Relaxed surfaces of Y4SbTe3PtRh3 (R3m)

Miller indices refer to the conventional cell with roughly a = 9.2 Å, c = 11.2 Å. A slab's termination, or an adsorbate's site, needn't be the most stable one. Unless it was free, the lattice is the bulk crystal's, which may come from another functional.

A (10-11) slab (2 Pt, 6 Rh, 2 Sb, 6 Te and 8 Y atoms), relaxed in r2SCAN+rVV10 with the first 10 atoms held:
24
Lattice="6.5041 0 0 -0.0076 6.5041 0 0 0 28.2711" pbc="T T F"
Y 3.245 3.249 12.494
Te 6.467 3.269 12.478
Te 3.261 6.47 12.478
Y 6.489 6.497 12.504
Rh 4.872 4.877 14.117
Pt 1.639 1.641 14.154
Y 6.479 3.245 15.761
Sb 3.262 3.266 15.781
Y 3.238 6.483 15.761
Te 6.459 6.467 15.78
Pt 1.641 1.643 8.074
Sb 3.297 3.301 9.224
Te 6.445 6.453 9.244
Y 6.42 3.318 9.288
Y 3.31 6.423 9.288
Rh 4.877 1.619 10.902
Rh 1.613 4.878 10.902
Rh 4.87 1.603 17.326
Rh 1.597 4.872 17.326
Y 3.224 3.227 18.943
Te 3.182 0.036 19.03
Te 0.032 3.182 19.03
Y 6.48 6.487 18.983
Rh 4.859 4.865 20.135

A (11-20) slab (3 Pt, 9 Rh, 3 Sb, 9 Te and 12 Y atoms), relaxed in r2SCAN+rVV10:
36
Lattice="6.5041 0 0 -0.0152 9.1928 0 0 0 29.1358" pbc="T T F"
Te 0.176 7.015 7.556
Rh 4.859 5.08 7.895
Y 3.317 6.964 7.869
Sb 3.209 4.507 9.872
Y 6.46 4.643 9.94
Y 6.449 9.128 9.902
Te 3.237 9.183 9.992
Pt 1.589 2.303 10.142
Rh 1.611 6.899 10.061
Y 3.254 6.823 12.246
Te 6.456 6.851 12.235
Y 3.228 2.237 12.291
Te 6.42 2.232 12.284
Rh 4.883 4.53 12.299
Rh 4.912 9.138 12.26
Rh 1.589 2.254 14.568
Te 3.248 4.505 14.568
Y 6.482 4.539 14.568
Pt 1.643 6.863 14.568
Y 6.488 9.141 14.568
Sb 3.261 9.162 14.568
Y 3.228 2.237 16.845
Rh 4.883 4.53 16.837
Te 6.42 2.232 16.852
Y 3.254 6.823 16.89
Te 6.456 6.851 16.901
Rh 4.912 9.138 16.876
Pt 1.589 2.303 18.994
Rh 1.611 6.899 19.075
Te 3.237 9.183 19.144
Y 6.46 4.643 19.196
Y 6.449 9.128 19.234
Sb 3.209 4.507 19.264
Rh 4.859 5.08 21.241
Y 3.317 6.964 21.266
Te 0.176 7.015 21.58

A (10-11) slab (2 Pt, 6 Rh, 2 Sb, 6 Te and 8 Y atoms), relaxed in r2SCAN+rVV10 with the first 12 atoms held:
24
Lattice="6.5041 0 0 -0.0076 6.5041 0 0 0 26.6951" pbc="T T F"
Rh 4.872 1.6 10.924
Rh 1.594 4.874 10.924
Y 3.238 3.242 12.531
Te 6.459 3.261 12.515
Te 3.254 6.463 12.515
Y 6.481 6.489 12.541
Pt 1.631 1.633 14.191
Rh 4.864 4.87 14.154
Y 6.472 3.238 15.798
Sb 3.254 3.258 15.818
Y 3.23 6.476 15.798
Te 6.451 6.459 15.817
Pt 1.647 1.649 7.975
Rh 4.869 4.875 7.995
Sb 3.261 3.265 9.254
Y 6.453 3.268 9.296
Y 3.261 6.457 9.296
Te 6.471 6.479 9.25
Rh 4.866 1.59 17.393
Rh 1.584 4.867 17.393
Y 3.205 3.209 18.945
Y 6.48 6.487 18.982
Te 6.467 3.23 19.108
Te 3.223 6.471 19.108

A (01-12) slab (3 Pt, 9 Rh, 3 Sb, 9 Te and 12 Y atoms), relaxed in r2SCAN+rVV10 with the first 12 atoms held:
36
Lattice="6.5041 0 0 0 9.2036 0 0 0 26.8298" pbc="T T F"
Y 3.238 2.311 12.246
Te 6.459 2.337 12.249
Y 3.238 6.893 12.246
Te 6.459 6.867 12.249
Pt 1.631 0 12.284
Rh 1.594 4.602 12.262
Rh 4.864 2.316 14.545
Te 3.254 4.602 14.511
Y 6.481 4.602 14.548
Rh 4.864 6.888 14.545
Sb 3.254 0 14.583
Y 6.472 0 14.555
Te 6.495 2.264 7.547
Te 6.495 6.94 7.547
Y 3.296 2.289 7.701
Y 3.296 6.915 7.701
Pt 1.722 4.602 7.808
Rh 1.707 0 7.905
Y 0.026 0 9.916
Te 3.337 0 9.928
Y 6.491 4.602 9.918
Rh 4.818 2.304 9.97
Sb 3.304 4.602 9.992
Rh 4.818 6.899 9.97
Rh 1.506 0 16.832
Te 6.481 2.265 16.837
Te 6.481 6.939 16.837
Y 3.235 2.281 16.884
Pt 1.566 4.602 16.888
Y 3.235 6.922 16.884
Rh 4.89 2.305 18.895
Rh 4.89 6.898 18.895
Y 6.439 0 19.111
Y 6.432 4.602 19.15
Te 3.172 0 19.235
Sb 3.188 4.602 19.295

A (11-23) slab (4 Pt, 12 Rh, 4 Sb, 12 Te and 16 Y atoms), relaxed in r2SCAN+rVV10 with the first 20 atoms held:
48
Lattice="6.5041 0 0 0.0076 14.5505 0 0 0 28.343" pbc="T T F"
Rh 4.879 5.084 11.971
Rh 1.609 12.369 11.99
Sb 3.269 7.269 12.739
Y 6.487 7.278 12.712
Y 3.253 14.547 12.699
Te 6.474 14.522 12.693
Rh 4.879 9.479 13.434
Pt 1.639 2.177 13.465
Te 3.269 11.658 14.124
Y 3.245 4.382 14.159
Te 6.467 4.406 14.169
Y 6.497 11.646 14.159
Rh 1.602 6.55 14.897
Rh 4.879 13.816 14.878
Sb 3.262 1.451 15.646
Y 6.479 1.46 15.619
Y 3.245 8.729 15.606
Te 6.467 8.704 15.6
Rh 4.872 3.661 16.342
Pt 1.639 10.91 16.372
Pt 1.555 14.109 8.071
Te 6.412 1.649 8.213
Y 3.293 1.509 8.471
Rh 1.721 3.618 9.321
Te 0.003 5.848 9.68
Y 3.327 5.813 9.828
Sb 3.263 13.04 9.785
Y 6.398 13.037 9.883
Rh 4.857 0.749 10.571
Pt 1.718 7.936 10.665
Y 0.046 2.93 11.219
Te 3.349 2.948 11.249
Te 0.02 10.188 11.243
Y 3.32 10.222 11.216
Te 6.501 13.119 17.04
Y 0.035 5.829 17.127
Te 3.268 5.83 17.095
Y 3.261 13.113 17.116
Rh 4.893 8.079 17.562
Rh 1.555 0.722 17.726
Y 3.193 2.887 18.462
Te 0.001 2.982 18.527
Y 6.463 10.181 18.517
Sb 3.208 10.098 18.664
Rh 4.902 12.363 18.977
Y 6.391 14.547 19.851
Te 3.084 14.476 20.065
Rh 4.804 1.932 20.246

A (21-31) slab (4 Pt, 12 Rh, 4 Sb, 12 Te and 16 Y atoms), relaxed in r2SCAN+rVV10 with the first 16 atoms held:
48
Lattice="6.5041 0 0 -0.0228 14.5369 0 0 0 26.9318" pbc="T T F"
Te 6.474 0.005 11.972
Sb 3.262 7.297 12.018
Y 6.479 7.27 12.009
Y 3.23 14.532 11.996
Rh 4.879 2.177 12.719
Rh 1.594 9.455 12.738
Te 3.254 11.588 13.45
Y 3.245 4.349 13.47
Te 6.467 4.343 13.495
Y 6.481 11.624 13.462
Rh 4.872 6.527 14.203
Pt 1.624 13.836 14.2
Sb 3.269 1.48 14.928
Y 6.487 1.453 14.919
Y 3.238 8.715 14.906
Te 6.459 8.725 14.882
Te 0.095 1.563 7.596
Y 3.339 1.412 7.793
Rh 4.825 3.586 8.623
Pt 1.577 11.197 8.703
Te 0.019 5.858 8.936
Sb 3.284 13.154 9.038
Y 3.279 5.845 9.125
Y 6.409 13.255 9.06
Rh 1.698 0.779 9.871
Rh 4.862 7.882 10.018
Y 6.492 2.937 10.54
Te 6.421 10.137 10.491
Te 3.245 2.892 10.573
Y 3.245 10.15 10.572
Pt 1.696 5.115 11.287
Rh 4.887 12.375 11.269
Rh 1.631 3.62 15.625
Rh 4.93 10.9 15.6
Te 3.187 5.817 16.427
Y 6.458 5.777 16.393
Y 3.22 13.045 16.409
Te 6.413 13.043 16.363
Rh 4.957 0.661 17.041
Pt 1.614 8.152 16.962
Y 3.239 2.8 17.801
Y 6.425 10.201 17.833
Te 0.044 2.855 17.871
Sb 3.223 10.148 17.996
Rh 4.83 4.806 18.184
Rh 1.506 12.396 18.308
Y 0.114 0.028 19.118
Te 3.337 14.491 19.325
